Relaxed structures from a DFT study of the aqueous cleavage of the Si-Si bond of SiH(SiH3)2-SiH3 (a cluster model of silicon) by HF with acetic acid; 3 further explicit waters, its parts already together

They can include metastable forms and fragments. Learned potentials proposed many of the starting structures.

The reactants' complex (2 C, 1 F, 21 H, 5 O and 4 Si atoms, singlet), relaxed in B3LYP-D4 in a continuum of water:
33
pbc="F F F"
Si -1.756 0.679 -3.037
Si -1.394 0.431 -0.732
Si -1.826 -1.785 -0.095
Si -2.832 1.868 0.439
F 2.981 1.001 1.336
C 1.917 -1.921 -2.277
C 2.093 -1.353 -0.901
O 2.699 -0.187 -0.876
O 1.674 -1.929 0.108
O -0.199 0.367 3.247
O 1.913 -0.862 2.461
O 0.879 2.532 1.993
H -3.156 0.305 -3.37
H -0.839 -0.197 -3.813
H -1.534 2.087 -3.463
H 0.016 0.782 -0.421
H -1.382 -2.03 1.303
H -1.156 -2.758 -0.995
H -3.293 -2.025 -0.164
H -4.232 1.651 -0.014
H -2.474 3.291 0.198
H -2.769 1.609 1.902
H 1.741 -1.372 1.602
H 1.067 -1.403 -2.752
H 1.694 -2.993 -2.224
H 2.808 -1.734 -2.892
H 2.785 0.245 0.045
H 0.02 1.214 2.777
H -1.04 0.063 2.872
H 2.438 -0.03 2.087
H 1.018 -0.48 2.787
H 1.676 2.045 1.672
H 0.46 2.888 1.195

The products' complex (2 C, 1 F, 21 H, 5 O and 4 Si atoms, singlet), relaxed in B3LYP-D4 in a continuum of water:
33
pbc="F F F"
Si 1.501 -1.011 -3.337
Si -0.024 0.054 -1.898
Si 0.548 2.265 -1.342
Si -3.426 0.792 0.199
F -1.436 0.176 -2.775
C -0.421 1.901 3.045
C 0.028 0.593 2.464
O -0.949 -0.27 2.279
O 1.201 0.343 2.18
O 2.125 -0.313 -0.322
O 1.964 -3.023 0.107
O -0.365 -2.676 1.478
H 0.987 -0.993 -4.734
H 1.713 -2.428 -2.94
H 2.813 -0.313 -3.316
H -0.433 -0.778 -0.749
H 1.919 2.571 -1.829
H 0.505 2.499 0.122
H -0.395 3.215 -1.994
H -3.137 -0.646 -0.002
H -2.2 1.595 -0.017
H -4.462 1.223 -0.773
H -1.086 -2.964 0.897
H -1.131 2.374 2.349
H 0.435 2.565 3.21
H -0.956 1.724 3.99
H -0.63 -1.166 1.918
H 2.975 0.132 -0.458
H 1.841 -0.08 0.592
H 1.827 -3.472 -0.742
H 2.134 -2.081 -0.131
H -3.929 1.02 1.575
H 0.466 -2.829 0.955

An intermediate (2 C, 1 F, 21 H, 5 O and 4 Si atoms, singlet), relaxed in B3LYP-D4 in a continuum of water:
33
pbc="F F F"
Si -1.1 0.202 -1.128
Si 0.969 -0.693 -1.762
Si 1.68 -0.314 -3.959
Si -0.11 -2.822 -2.387
F 1.91 0.899 -1.165
C -2.463 3.221 2.5
C -1.332 2.247 2.381
O -1.461 1.046 2.638
O -0.207 2.782 1.958
O 0.49 -0.621 2.55
O -0.057 -2.905 1.516
O 1.85 1.186 1.366
H -1.763 -0.662 -0.111
H -1.994 0.211 -2.322
H -1.084 1.588 -0.586
H 1.828 -1.42 -0.783
H 2.239 1.039 -4.243
H 2.729 -1.304 -4.34
H 0.538 -0.524 -4.894
H 0.805 -3.828 -3.023
H -1.298 -2.777 -3.303
H -0.635 -3.559 -1.18
H 2.715 1.458 1.709
H -2.844 3.421 1.484
H -3.271 2.799 3.109
H -2.112 4.174 2.918
H 1.162 -0.055 2.036
H -0.336 -0.021 2.584
H 0.281 -1.496 2.062
H -0.284 -2.978 0.572
H 0.684 -3.52 1.642
H 0.536 2.125 1.794
H 1.936 1.101 0.367
